Relaxed structures from a DFT study of Rh on Si's site in SiC (P63mc)

They can include metastable forms and reference structures, such as a clean host or a free molecule. Learned potentials proposed many of the starting structures, and made any amorphous part.

A periodic cell (C92RhSi91, charge -1, atomic moments summing to 1.3 μB), relaxed in r2SCAN:
184
Lattice="1.5389 7.9964 10.0772 10.7724 7.9964 0 -9.2335 10.6619 0" pbc="T T T"
Si 1.548 2.672 0.003
Si 0.001 5.322 0.004
Si 3.084 5.33 0.001
Si 6.159 5.333 0.004
Si -4.62 7.997 0.003
Si -1.541 7.991 0.007
Si 1.538 7.99 0.007
Si 4.618 7.998 0.002
Si 7.696 7.997 0.001
Si -6.163 10.668 0.006
Si -3.082 10.661 0.006
Si -0.003 10.657 0.006
Si 3.075 10.66 0.005
Si 6.154 10.663 0.002
Si -4.615 13.332 0.006
Si -1.539 13.326 0.007
Si 1.54 13.327 0.005
Si 4.617 13.327 0.006
Si 0.002 15.992 0.004
Si 3.075 15.995 0.002
C 1.693 2.755 1.834
C 9.11 10.696 1.822
C 1.504 18.533 1.829
C 0.006 5.325 1.892
C 3.098 5.357 1.889
C -4.621 7.997 1.89
C -1.541 7.991 1.894
C 1.539 7.994 1.894
C 4.617 8.004 1.89
C 7.682 7.989 1.886
C -6.159 10.669 1.894
C -3.08 10.658 1.895
C -0.004 10.658 1.895
C 3.068 10.66 1.894
C 6.131 10.662 1.891
C -4.584 13.329 1.893
C -1.533 13.319 1.895
C 1.541 13.324 1.894
C 4.616 13.325 1.893
C 7.686 13.332 1.887
C -3.075 15.994 1.891
C -0.013 15.973 1.893
C 3.077 15.985 1.891
Si -1.542 4.437 2.518
Si 1.565 4.449 2.523
Si -3.084 7.107 2.52
Si 0 7.099 2.52
Si 3.086 7.115 2.521
Si 6.154 7.109 2.52
Si -4.626 9.776 2.52
Si -1.544 9.768 2.522
Si 1.533 9.769 2.522
Si 4.609 9.776 2.521
Si 7.682 9.764 2.521
Rh 10.779 9.777 2.508
Si -3.068 12.437 2.522
Si 0.002 12.436 2.523
Si 3.077 12.437 2.523
Si 6.154 12.434 2.522
Si -6.137 12.456 2.526
Si -4.61 15.106 2.52
Si -1.542 15.096 2.522
Si 1.532 15.104 2.523
Si 4.614 15.102 2.521
Si -0.015 17.762 2.526
Si 3.07 17.77 2.525
C 1.545 4.443 4.42
C -0.001 7.104 4.414
C 3.079 7.108 4.415
C -4.62 9.773 4.415
C -1.54 9.771 4.415
C 1.538 9.772 4.415
C 4.615 9.773 4.416
C 7.692 9.771 4.416
C -6.151 12.442 4.423
C -3.075 12.437 4.417
C 0.001 12.438 4.418
C 3.078 12.438 4.417
C 6.156 12.437 4.416
C 9.233 12.431 4.414
C -4.615 15.103 4.416
C -1.541 15.103 4.418
C 1.537 15.104 4.419
C 4.614 15.105 4.415
C 7.692 15.102 4.414
C -3.08 17.77 4.416
C -0.003 17.767 4.422
C 3.072 17.772 4.42
C 1.546 20.435 4.596
Si 0.001 5.32 5.034
Si -1.54 7.992 5.037
Si 1.539 7.993 5.038
Si 4.616 7.996 5.04
Si -3.082 10.66 5.037
Si 0 10.66 5.04
Si 3.078 10.66 5.041
Si 6.161 10.658 5.038
Si -4.618 13.326 5.041
Si -1.539 13.329 5.039
Si 1.539 13.328 5.041
Si 4.618 13.328 5.037
Si 7.698 13.321 5.038
Si -6.156 15.989 5.039
Si -3.08 15.993 5.039
Si -0.002 15.996 5.042
Si 3.075 15.998 5.04
Si 6.154 15.993 5.038
Si -1.537 18.66 5.039
Si 4.61 18.663 5.039
Si 9.238 10.65 5.059
Si 1.532 18.665 5.063
Si 3.078 21.322 5.063
C 1.54 7.995 6.924
C -3.081 10.66 6.922
C -0.001 10.663 6.925
C 3.08 10.664 6.926
C 6.159 10.661 6.925
C -4.614 13.328 6.933
C -1.538 13.329 6.925
C 1.54 13.328 6.928
C 4.62 13.33 6.922
C 7.695 13.326 6.928
C 10.771 13.324 6.923
C -6.151 15.992 6.927
C -3.079 15.994 6.93
C 0 15.99 6.934
C 3.077 15.991 6.932
C 6.155 15.994 6.927
C 9.232 15.991 6.922
C -4.616 18.66 6.927
C -1.541 18.657 6.932
C 4.615 18.658 6.931
C 1.537 18.641 6.959
C -0.012 21.329 6.956
C 3.094 21.332 6.96
Si -0.003 8.882 7.555
Si 3.079 8.886 7.562
Si -1.545 11.552 7.552
Si 1.541 11.551 7.562
Si 4.625 11.553 7.552
Si 7.693 11.552 7.571
Si -3.077 14.216 7.56
Si 0 14.213 7.561
Si 3.081 14.214 7.559
Si 6.159 14.217 7.557
Si 9.236 14.214 7.557
Si -7.695 16.874 7.552
Si -4.619 16.884 7.561
Si -1.54 16.881 7.562
Si 1.538 16.876 7.574
Si 4.616 16.882 7.56
Si 7.695 16.881 7.558
Si -3.079 19.549 7.562
Si -0.001 19.546 7.568
Si 3.076 19.547 7.567
Si 6.154 19.546 7.561
Si 1.54 22.21 7.566
Si 4.622 22.215 7.572
C 3.079 8.887 9.449
C -1.553 11.556 9.432
C 1.54 11.551 9.447
C 4.633 11.56 9.429
C 10.765 16.877 9.437
C 3.078 24.864 9.434
C -3.079 14.217 9.454
C 0 14.212 9.456
C 3.079 14.213 9.454
C 6.161 14.22 9.451
C 9.236 14.216 9.452
C -4.618 16.884 9.456
C -1.54 16.88 9.457
C 1.538 16.872 9.466
C 4.614 16.88 9.456
C 7.694 16.883 9.452
C -3.079 19.548 9.457
C -0.003 19.543 9.464
C 3.076 19.543 9.463
C 6.15 19.547 9.456
C -1.538 22.216 9.463
C 1.539 22.21 9.461
C 4.622 22.213 9.464
Si 1.532 7.996 10.064
Si -0.004 10.657 10.06
Si -1.541 13.323 10.075

A periodic cell (C92RhSi91, charge +1), relaxed in r2SCAN:
184
Lattice="1.5389 7.9964 10.0772 10.7724 7.9964 0 -9.2335 10.6619 0" pbc="T T T"
Si 6.153 5.332 0
Si -4.615 7.997 -0.001
Si -1.539 7.997 0
Si 1.539 7.998 -0.001
Si 4.614 7.998 -0.001
Si -3.077 10.661 0
Si -1.539 13.327 -0.001
C 1.62 2.712 1.853
C 0 5.337 1.889
C 3.086 5.338 1.886
C -4.615 7.996 1.888
C -1.54 7.999 1.888
C 1.538 7.999 1.887
C 4.615 7.997 1.888
C 7.688 7.992 1.888
C -6.151 10.658 1.89
C -3.077 10.661 1.888
C 0 10.662 1.886
C 3.076 10.663 1.886
C 6.145 10.665 1.885
C 9.152 10.709 1.85
C -4.606 13.329 1.887
C -1.537 13.326 1.886
C 1.54 13.326 1.886
C 4.618 13.327 1.886
C 7.688 13.334 1.885
C -3.079 15.991 1.889
C -0.003 15.981 1.885
C 3.08 15.982 1.885
C 1.537 18.563 1.853
Si -1.544 4.479 2.532
Si 1.544 4.48 2.533
Si -3.078 7.115 2.522
Si 0 7.119 2.52
Si 3.077 7.117 2.521
Si 6.146 7.103 2.521
Si -4.608 9.769 2.522
Si -1.537 9.775 2.519
Si 1.538 9.776 2.517
Si 4.607 9.773 2.52
Si 7.66 9.758 2.531
Rh 10.771 9.772 2.501
Si -6.119 12.423 2.534
Si -3.069 12.434 2.522
Si 0.002 12.438 2.518
Si 3.078 12.439 2.518
Si 6.152 12.441 2.521
Si -4.614 15.105 2.523
Si -1.545 15.097 2.522
Si 1.539 15.098 2.521
Si 4.624 15.099 2.521
Si -0.032 17.745 2.533
Si 3.107 17.746 2.533
C 1.543 4.448 4.418
C -0.002 7.109 4.414
C 3.079 7.11 4.414
C -4.618 9.773 4.415
C -1.54 9.773 4.413
C 1.537 9.774 4.411
C 4.615 9.774 4.413
C 7.689 9.772 4.416
C -6.149 12.438 4.419
C -3.076 12.438 4.414
C 0 12.439 4.411
C 3.077 12.439 4.411
C 6.154 12.439 4.414
C 9.229 12.444 4.418
C -4.615 15.105 4.415
C -1.54 15.102 4.414
C 1.538 15.102 4.413
C 4.617 15.103 4.414
C 7.692 15.106 4.415
C -3.078 17.769 4.414
C -0.004 17.763 4.418
C 3.081 17.763 4.418
C 1.54 20.435 4.506
Si -0.001 5.337 5.043
Si -1.541 7.998 5.037
Si 1.539 7.998 5.034
Si 4.617 7.998 5.038
Si -3.077 10.661 5.038
Si -0.001 10.662 5.032
Si 3.075 10.663 5.033
Si 6.148 10.665 5.039
Si -4.607 13.329 5.043
Si -1.537 13.326 5.037
Si 1.538 13.325 5.036
Si 4.614 13.327 5.038
Si 7.687 13.334 5.042
Si -6.148 15.999 5.041
Si -3.076 15.992 5.041
Si -0.001 15.983 5.043
Si 3.078 15.983 5.043
Si 6.154 15.993 5.04
Si -1.544 18.655 5.046
Si 4.62 18.655 5.047
Si 9.207 10.677 5.052
Si 1.538 18.626 5.053
Si 3.105 21.339 5.052
C 1.539 7.995 6.923
C -3.08 10.661 6.925
C -0.001 10.661 6.923
C 3.078 10.662 6.923
C 6.155 10.662 6.925
C -4.613 13.328 6.928
C -1.539 13.328 6.925
C 1.539 13.327 6.924
C 4.616 13.329 6.926
C 7.693 13.33 6.928
C 10.771 13.327 6.927
C -6.152 15.994 6.927
C -3.077 15.994 6.928
C -0.001 15.99 6.928
C 3.078 15.99 6.928
C 6.155 15.994 6.928
C 9.231 15.992 6.925
C -4.616 18.659 6.925
C -1.54 18.658 6.929
C 1.539 18.655 6.935
C 4.617 18.658 6.929
C -0.003 21.325 6.935
C 3.081 21.325 6.935
Si -0.003 8.883 7.545
Si 3.08 8.884 7.546
Si -1.542 11.552 7.546
Si 1.538 11.552 7.545
Si 4.618 11.553 7.547
Si -7.693 16.879 7.548
Si 7.689 11.555 7.561
Si -3.076 14.217 7.558
Si 0 14.214 7.557
Si 3.076 14.214 7.558
Si 6.154 14.219 7.558
Si 9.232 14.217 7.558
Si -4.614 16.883 7.558
Si -1.538 16.88 7.56
Si 1.539 16.873 7.562
Si 4.616 16.88 7.559
Si 7.693 16.882 7.556
Si -3.079 19.547 7.558
Si -0.002 19.545 7.562
Si 3.08 19.545 7.561
Si 6.156 19.547 7.558
Si 1.539 22.214 7.56
Si 4.625 22.215 7.561
C 3.079 8.883 9.445
C -1.549 11.556 9.444
C 1.538 11.552 9.444
C 4.625 11.556 9.444
C 10.769 16.879 9.444
C 3.078 24.867 9.445
C -3.077 14.218 9.452
C 0 14.215 9.453
C 3.077 14.215 9.453
C 6.156 14.217 9.453
C 9.232 14.216 9.453
C -4.616 16.882 9.453
C -1.538 16.882 9.453
C 1.538 16.881 9.454
C 4.616 16.881 9.452
C 7.694 16.881 9.452
C -3.078 19.547 9.453
C -0.001 19.547 9.453
C 3.078 19.548 9.452
C 6.155 19.547 9.451
C -1.539 22.214 9.455
C 1.539 22.211 9.452
C 4.619 22.211 9.453
Si 1.538 7.99 10.033
Si -0.006 10.664 10.031
Si 3.082 10.664 10.032
Si -1.54 13.332 10.073
Si 1.538 13.331 10.073
Si 4.618 13.333 10.073
Si 9.228 15.99 10.073
Si -4.613 18.656 10.075
Si 1.539 18.658 10.076
Si 4.616 18.658 10.075
Si 7.689 18.657 10.072
Si -3.074 21.323 10.075
Si 3.079 21.324 10.076
Si 6.158 21.323 10.076
Si 1.535 23.986 10.073
Si 4.621 23.986 10.073

A periodic cell (C92RhSi91, charge -2, atomic moments summing to 1.9 μB), relaxed in r2SCAN:
184
Lattice="1.5389 7.9964 10.0772 10.7724 7.9964 0 -9.2335 10.6619 0" pbc="T T T"
Si -1.547 2.666 0.009
Si 1.544 2.668 0.011
Si -3.082 5.326 0.004
Si -0.001 5.32 0.008
Si 3.08 5.328 0.005
Si 6.156 5.332 0.006
Si -4.621 7.998 0.004
Si -1.54 7.989 0.006
Si 1.539 7.991 0.007
Si 4.619 7.998 0.004
Si 7.7 7.996 0.008
Si -6.164 10.668 0.009
Si -3.081 10.662 0.005
Si -0.001 10.659 0.003
Si 3.074 10.662 0.003
Si 6.156 10.664 0.003
Si -4.62 13.331 0.007
Si -1.539 13.326 0.003
Si 1.542 13.328 0.002
Si 4.619 13.324 0.005
Si 0.004 15.988 0.005
Si 3.076 15.992 0.006
Si 1.538 18.648 0.01
C 1.696 2.756 1.826
C 9.075 10.752 1.823
C 1.537 18.475 1.826
C 0 5.335 1.892
C 3.092 5.357 1.892
C -4.62 8.003 1.892
C -1.542 7.997 1.894
C 1.538 7.998 1.894
C 4.619 8.003 1.892
C 7.691 7.992 1.891
C -6.156 10.661 1.892
C -3.079 10.656 1.893
C -0.004 10.657 1.891
C 3.067 10.659 1.891
C 6.127 10.659 1.89
C -4.588 13.323 1.893
C -1.535 13.314 1.892
C 1.541 13.32 1.891
C 4.62 13.318 1.892
C 7.681 13.353 1.891
C -3.076 15.991 1.893
C -0.014 15.964 1.892
C 3.093 15.967 1.892
Si -1.548 4.433 2.515
Si 1.548 4.434 2.517
Si -3.086 7.113 2.522
Si -0.001 7.101 2.522
Si 3.084 7.114 2.522
Si 6.161 7.109 2.519
Si -4.627 9.778 2.521
Si -1.542 9.771 2.523
Si 1.534 9.772 2.523
Si 4.609 9.776 2.521
Si 7.697 9.782 2.514
Rh 10.77 9.772 2.513
Si -6.16 12.45 2.517
Si -3.072 12.435 2.521
Si 0.002 12.435 2.519
Si 3.078 12.436 2.519
Si 6.159 12.433 2.517
Si -4.617 15.102 2.519
Si -1.54 15.092 2.519
Si 1.539 15.102 2.516
Si 4.618 15.095 2.519
Si 0.01 17.762 2.515
Si 3.064 17.765 2.516
C 1.544 4.442 4.418
C -0.002 7.104 4.418
C 3.081 7.11 4.418
C -4.623 9.773 4.417
C -1.543 9.771 4.418
C 1.536 9.772 4.417
C 4.615 9.773 4.417
C 7.692 9.773 4.415
C -6.153 12.44 4.418
C -3.076 12.435 4.417
C 0.001 12.437 4.414
C 3.078 12.438 4.414
C 6.156 12.437 4.415
C 9.228 12.438 4.416
C -4.614 15.103 4.416
C -1.54 15.099 4.415
C 1.538 15.101 4.414
C 4.617 15.101 4.416
C 7.69 15.105 4.419
C -3.075 17.769 4.416
C 0 17.762 4.417
C 3.074 17.763 4.417
C 1.539 20.432 4.605
Si -0.002 5.317 5.035
Si -1.541 7.992 5.041
Si 1.538 7.992 5.04
Si 4.62 7.996 5.041
Si -3.085 10.659 5.038
Si -0.003 10.66 5.041
Si 3.077 10.661 5.041
Si 6.162 10.658 5.038
Si -4.621 13.324 5.038
Si -1.54 13.325 5.039
Si 1.539 13.328 5.039
Si 4.619 13.326 5.039
Si 7.697 13.322 5.04
Si -6.156 15.988 5.038
Si -3.077 15.992 5.039
Si 0 15.994 5.039
Si 3.075 15.995 5.039
Si 6.152 15.994 5.041
Si -1.53 18.661 5.036
Si 4.603 18.662 5.036
Si 9.244 10.652 5.05
Si 1.537 18.668 5.053
Si 3.065 21.315 5.051
C 1.538 7.99 6.926
C -3.084 10.659 6.924
C -0.004 10.659 6.926
C 3.078 10.662 6.926
C 6.156 10.661 6.927
C -4.612 13.328 6.93
C -1.539 13.329 6.923
C 1.538 13.325 6.926
C 4.615 13.331 6.924
C 7.69 13.328 6.933
C 10.769 13.32 6.925
C -6.147 15.991 6.926
C -3.074 15.994 6.93
C 0 15.988 6.933
C 3.077 15.988 6.933
C 6.151 15.994 6.931
C 9.23 15.988 6.928
C -4.614 18.658 6.928
C -1.536 18.658 6.932
C 4.613 18.658 6.931
C 1.539 18.637 6.956
C -0.016 21.33 6.954
C 3.095 21.331 6.954
Si -0.002 8.88 7.563
Si 3.077 8.882 7.564
Si 1.537 11.548 7.564
Si -1.548 11.552 7.553
Si 4.622 11.553 7.556
Si 7.692 11.55 7.572
Si -3.077 14.217 7.561
Si 0 14.213 7.563
Si 3.076 14.214 7.564
Si 6.154 14.216 7.563
Si 9.234 14.209 7.562
Si -7.695 16.867 7.554
Si -4.615 16.882 7.563
Si -1.536 16.882 7.562
Si 1.538 16.875 7.573
Si 4.612 16.883 7.561
Si 7.693 16.88 7.561
Si -3.075 19.547 7.561
Si 0.004 19.547 7.565
Si 3.073 19.548 7.564
Si 6.151 19.547 7.559
Si 1.539 22.204 7.564
Si 4.622 22.213 7.571
C 3.077 8.883 9.448
C -1.556 11.557 9.428
C 1.537 11.55 9.447
C 4.629 11.559 9.431
C 10.769 16.877 9.447
C 3.078 24.857 9.43
C -3.079 14.219 9.455
C -0.002 14.211 9.457
C 3.078 14.213 9.458
C 6.158 14.22 9.456
C 9.235 14.212 9.457
C -4.617 16.884 9.457
C -1.539 16.88 9.458
C 1.538 16.873 9.467
C 4.616 16.881 9.457
C 7.695 16.882 9.454
C -3.079 19.548 9.457
C -0.003 19.543 9.462
C 3.076 19.545 9.461
C 6.151 19.545 9.453
C -1.54 22.214 9.464
C 1.539 22.206 9.459
C 4.626 22.21 9.463

A periodic cell (C92RhSi91, atomic moments summing to 0.6 μB), relaxed in r2SCAN:
184
Lattice="1.5389 7.9964 10.0772 10.7724 7.9964 0 -9.2335 10.6619 0" pbc="T T T"
Si -0.003 5.324 0.001
Si 3.075 5.329 0.002
Si 6.152 5.329 0.003
Si -4.62 7.996 0.001
Si -1.543 7.992 0.003
Si 1.536 7.991 0.004
Si 4.612 7.996 0.001
Si -6.162 10.662 0.003
Si -3.083 10.659 0.004
Si -0.003 10.658 0.004
Si 3.074 10.659 0.003
Si -4.619 13.324 0.005
Si -1.542 13.325 0.005
Si 1.539 13.327 0.003
Si 4.617 13.327 0.004
Si 3.075 15.993 -0.001
C 9.126 10.694 1.808
C 1.512 18.55 1.814
C 1.623 2.712 1.874
C -0.001 5.325 1.892
C 3.084 5.338 1.89
C -4.622 7.995 1.889
C -1.544 7.993 1.891
C 1.536 7.992 1.892
C 4.612 7.997 1.889
C 7.68 7.988 1.883
C -6.161 10.663 1.894
C -3.083 10.658 1.893
C -0.005 10.658 1.892
C 3.071 10.659 1.891
C 6.136 10.663 1.886
C -4.606 13.324 1.894
C -1.54 13.322 1.893
C 1.537 13.324 1.891
C 4.615 13.324 1.891
C 7.684 13.33 1.884
C -3.081 15.99 1.891
C -0.009 15.976 1.888
C 3.075 15.985 1.888
Si -1.547 4.447 2.52
Si 1.546 4.458 2.543
Si -3.084 7.108 2.52
Si -0.004 7.105 2.521
Si 3.078 7.111 2.522
Si 6.148 7.104 2.52
Si -4.621 9.769 2.522
Si -1.543 9.77 2.52
Si 1.534 9.77 2.52
Si 4.607 9.772 2.52
Si 7.669 9.76 2.516
Rh 10.752 9.764 2.533
Si -6.136 12.434 2.546
Si -3.074 12.434 2.523
Si -0.001 12.435 2.521
Si 3.075 12.436 2.521
Si 6.15 12.436 2.522
Si -4.615 15.102 2.524
Si -1.545 15.097 2.522
Si 1.534 15.1 2.522
Si 4.615 15.1 2.521
Si -0.025 17.753 2.519
Si 3.078 17.762 2.526
C 1.546 4.447 4.429
C -0.004 7.103 4.414
C 3.079 7.108 4.415
C -4.622 9.772 4.415
C -1.543 9.77 4.413
C 1.536 9.771 4.413
C 4.617 9.773 4.414
C 7.7 9.772 4.412
C -6.147 12.44 4.432
C -3.075 12.437 4.417
C -0.001 12.437 4.414
C 3.075 12.437 4.415
C 6.154 12.437 4.415
C 9.23 12.435 4.413
C -4.616 15.102 4.418
C -1.54 15.105 4.415
C 1.536 15.103 4.416
C 4.613 15.102 4.415
C 7.689 15.102 4.412
C -3.078 17.769 4.415
C 0.002 17.773 4.415
C 3.074 17.769 4.418
C 1.575 20.454 4.578
Si -0.002 5.326 5.041
Si -1.544 7.992 5.035
Si 1.537 7.994 5.036
Si 4.617 7.997 5.038
Si -3.082 10.659 5.037
Si -0.003 10.659 5.035
Si 3.076 10.66 5.037
Si 6.158 10.66 5.037
Si -4.611 13.326 5.047
Si -1.538 13.328 5.037
Si 1.537 13.326 5.038
Si 4.614 13.325 5.038
Si 7.691 13.326 5.039
Si -6.151 15.995 5.043
Si -3.078 15.993 5.04
Si 0 15.994 5.041
Si 3.075 15.99 5.041
Si 6.151 15.991 5.039
Si -1.538 18.658 5.041
Si 4.614 18.659 5.047
Si 9.234 10.667 5.059
Si 1.544 18.655 5.062
Si 3.102 21.336 5.082
C 1.536 7.992 6.922
C -3.084 10.659 6.921
C -0.005 10.66 6.922
C 3.076 10.66 6.924
C 6.156 10.66 6.927
C -4.612 13.328 6.934
C -1.539 13.33 6.922
C 1.538 13.326 6.926
C 4.615 13.326 6.926
C 7.691 13.326 6.928
C 10.768 13.323 6.925
C -6.149 15.993 6.928
C -3.078 15.994 6.93
C -0.001 15.991 6.93
C 3.075 15.99 6.93
C 6.151 15.991 6.928
C 9.227 15.988 6.92
C -4.617 18.659 6.926
C -1.54 18.658 6.931
C 4.614 18.657 6.933
C 1.538 18.65 6.952
C -0.008 21.326 6.95
C 3.099 21.335 6.965
Si -0.009 8.879 7.545
Si -1.549 11.553 7.544
Si -7.695 16.871 7.548
Si 3.076 8.883 7.553
Si 1.536 11.549 7.552
Si 4.616 11.548 7.553
Si 7.689 11.552 7.569
Si -3.076 14.216 7.56
Si -0.001 14.213 7.558
Si 3.076 14.212 7.559
Si 6.153 14.215 7.559
Si 9.231 14.213 7.557
Si -4.617 16.884 7.56
Si -1.54 16.88 7.561
Si 1.537 16.875 7.57
Si 4.613 16.879 7.561
Si 7.691 16.88 7.555
Si -3.08 19.546 7.56
Si -0.003 19.545 7.568
Si 3.079 19.549 7.569
Si 6.154 19.546 7.561
Si 1.542 22.211 7.567
Si 4.628 22.217 7.577
C 3.072 8.879 9.447
C 1.531 11.548 9.445
C 4.618 11.549 9.448
C -1.556 11.556 9.426
C 10.758 16.872 9.429
C 3.076 24.861 9.43
C -3.08 14.217 9.453
C -0.002 14.212 9.454
C 3.075 14.211 9.455
C 6.153 14.215 9.454
C 9.23 14.212 9.452
C -4.618 16.883 9.455
C -1.541 16.88 9.456
C 1.536 16.875 9.462
C 4.612 16.878 9.455
C 7.689 16.88 9.45
C -3.082 19.545 9.456
C -0.005 19.544 9.461
C 3.075 19.544 9.461
C 6.15 19.546 9.455
C -1.545 22.212 9.462
C 1.536 22.209 9.46
C 4.622 22.214 9.465
Si 1.523 7.988 10.04
Si -0.016 10.653 10.036
Si 3.068 10.656 10.064
Si -1.543 13.324 10.071
Si 9.227 15.989 10.071
Si 7.689 18.658 10.072
Si 1.537 23.986 10.074

A periodic cell (C48RhSi47, charge +1), relaxed in HSE06:
96
Lattice="0 0 10.0772 9.2335 5.3309 0 0 10.6619 0" pbc="T T T"
Si 4.614 2.666 0.001
Si -0.001 5.339 0.002
Si 3.074 5.335 0.002
Si 6.149 5.331 0.001
Si 1.538 8 0.001
Si 4.612 7.999 0.001
Si 3.078 10.664 0
Si 6.155 10.668 0.001
Si 7.69 13.33 0.002
C 1.589 2.699 1.864
C 4.612 2.668 1.891
C -0.001 5.343 1.894
C 3.076 5.335 1.892
C 6.144 5.331 1.895
C 1.538 7.998 1.891
C 4.606 8.001 1.891
C 7.624 8.04 1.861
C 3.082 10.661 1.891
C 6.151 10.67 1.89
C 7.689 13.325 1.891
C 9.229 15.921 1.862
Si 4.606 4.44 2.529
Si 7.662 4.429 2.537
Si 1.535 4.475 2.537
Si 3.074 7.112 2.527
Si 6.123 7.097 2.536
Rh 9.223 7.109 2.502
Si 1.565 9.761 2.537
Si 4.62 9.773 2.525
Si 7.692 9.812 2.536
Si 3.099 12.424 2.538
Si 6.152 12.443 2.526
Si 9.228 12.451 2.526
C 3.08 1.778 4.422
C 4.612 4.444 4.421
C 7.687 4.44 4.422
C 1.538 4.452 4.422
C 3.075 7.112 4.417
C 6.145 7.112 4.422
C 1.54 9.772 4.421
C 4.615 9.776 4.417
C 7.69 9.784 4.42
C 6.152 12.441 4.417
C 9.231 12.444 4.419
C 9.228 7.111 4.484
Si 1.56 2.682 5.048
Si 4.62 2.67 5.046
Si 3.079 5.34 5.047
Si 6.148 5.333 5.047
Si 1.538 7.994 5.047
Si 4.607 8.003 5.047
Si 7.667 8.015 5.048
Si 3.08 10.662 5.048
Si 6.149 10.669 5.046
Si 9.232 10.671 5.048
Si 7.69 13.324 5.046
Si 9.231 15.968 5.049
C 1.539 2.67 6.931
C 4.616 2.669 6.932
C 3.076 5.335 6.932
C 6.151 5.333 6.93
C 9.231 5.332 6.933
C 1.537 7.999 6.932
C 4.612 7.999 6.933
C 7.69 8.002 6.932
C 3.078 10.664 6.931
C 6.154 10.667 6.931
C 9.231 10.668 6.931
C 7.691 13.33 6.931
Si 3.083 3.561 7.559
Si 6.155 3.556 7.563
Si 1.539 6.223 7.563
Si 4.614 6.223 7.564
Si 7.688 6.221 7.552
Si 3.076 8.888 7.563
Si 6.147 8.893 7.557
Si 9.232 8.894 7.552
Si 1.542 11.551 7.552
Si 4.617 11.554 7.563
Si 7.693 11.555 7.563
Si 9.232 14.212 7.558
C 1.54 0.89 9.448
C 7.688 6.222 9.448
C 9.232 8.894 9.448
C 3.081 3.56 9.454
C 6.153 3.556 9.459
C 1.539 6.225 9.459
C 4.614 6.224 9.46
C 3.076 8.889 9.458
C 6.148 8.893 9.452
C 4.616 11.553 9.458
C 7.695 11.554 9.458
C 9.231 14.213 9.453
Si 1.535 2.668 10.039
Si 9.23 5.333 10.038
Si 7.69 8.002 10.037

A periodic cell (C48RhSi47, net moment 1 μB), relaxed in HSE06:
96
Lattice="0 0 10.0772 9.2335 5.3309 0 0 10.6619 0" pbc="T T T"
Si 1.534 2.663 -0.001
Si 3.076 5.333 0.006
Si 3.074 10.662 0.001
Si 9.232 10.659 0.002
Si 4.617 13.324 0.005
C 7.591 8.011 1.82
C 9.194 15.893 1.817
C 1.621 2.714 1.897
C -0.001 5.329 1.891
C 3.075 5.341 1.893
C 6.136 5.319 1.885
C 1.533 7.994 1.886
C 4.597 7.997 1.887
C 3.077 10.662 1.89
C 6.151 10.658 1.887
C 4.623 13.319 1.892
C 7.685 13.308 1.887
Si 4.603 4.435 2.52
Si 1.543 4.46 2.544
Si 3.071 7.112 2.519
Si 6.128 7.092 2.513
Rh 9.22 7.098 2.508
Si 1.537 9.772 2.516
Si 4.613 9.768 2.518
Si 7.693 9.771 2.517
Si 3.095 12.433 2.543
Si 6.155 12.429 2.519
Si 9.227 12.439 2.518
Si 7.668 15.087 2.512
C 4.618 4.443 4.414
C 7.697 4.445 4.407
C 1.55 4.456 4.43
C 0.002 7.11 4.413
C 3.082 7.112 4.412
C 6.16 7.109 4.407
C 1.542 9.774 4.408
C 4.619 9.774 4.413
C 7.696 9.776 4.409
C 3.094 12.442 4.43
C 6.161 12.44 4.412
C 0.044 1.805 4.524
Si 0.003 5.334 5.04
Si 3.087 5.339 5.046
Si 6.158 5.332 5.034
Si 1.543 7.997 5.034
Si 4.621 7.997 5.036
Si 7.7 8.005 5.038
Si 0.01 10.663 5.037
Si 3.082 10.663 5.039
Si 6.158 10.665 5.035
Si 4.628 13.331 5.045
Si 7.698 13.33 5.036
Si 1.571 2.685 5.067
C 0.001 5.331 6.927
C 3.083 5.334 6.933
C 6.156 5.33 6.92
C 1.542 7.994 6.921
C 4.616 7.997 6.923
C 7.693 8.002 6.927
C 0.005 10.658 6.926
C 3.078 10.662 6.926
C 6.155 10.665 6.922
C 4.622 13.329 6.932
C 7.696 13.325 6.923
C 1.559 2.677 6.953
Si 7.694 6.219 7.542
Si 0.003 8.878 7.548
Si 6.151 8.89 7.549
Si 1.543 0.893 7.559
Si 0.005 3.555 7.559
Si 3.092 3.561 7.574
Si 1.541 6.219 7.559
Si 4.621 6.222 7.558
Si 3.078 8.886 7.557
Si 7.695 11.549 7.557
Si 4.617 11.551 7.56
Si 6.16 14.216 7.558
C 7.682 6.211 9.429
C -0.001 8.869 9.432
C 6.143 8.89 9.434
C 3.084 3.557 9.466
C 1.539 6.219 9.455
C 4.615 6.221 9.453
C 3.075 8.884 9.452
C 9.231 8.885 9.454
C 1.538 11.548 9.454
C 4.616 11.55 9.455
C 7.693 11.547 9.452
C 6.157 14.212 9.453
Si 9.219 5.322 10.037
Si 7.68 7.987 10.038
Si 6.151 5.327 10.072
Si 1.535 7.996 10.073
Si 4.613 7.997 10.075
Si 6.153 10.658 10.074
Si 7.695 13.323 10.075
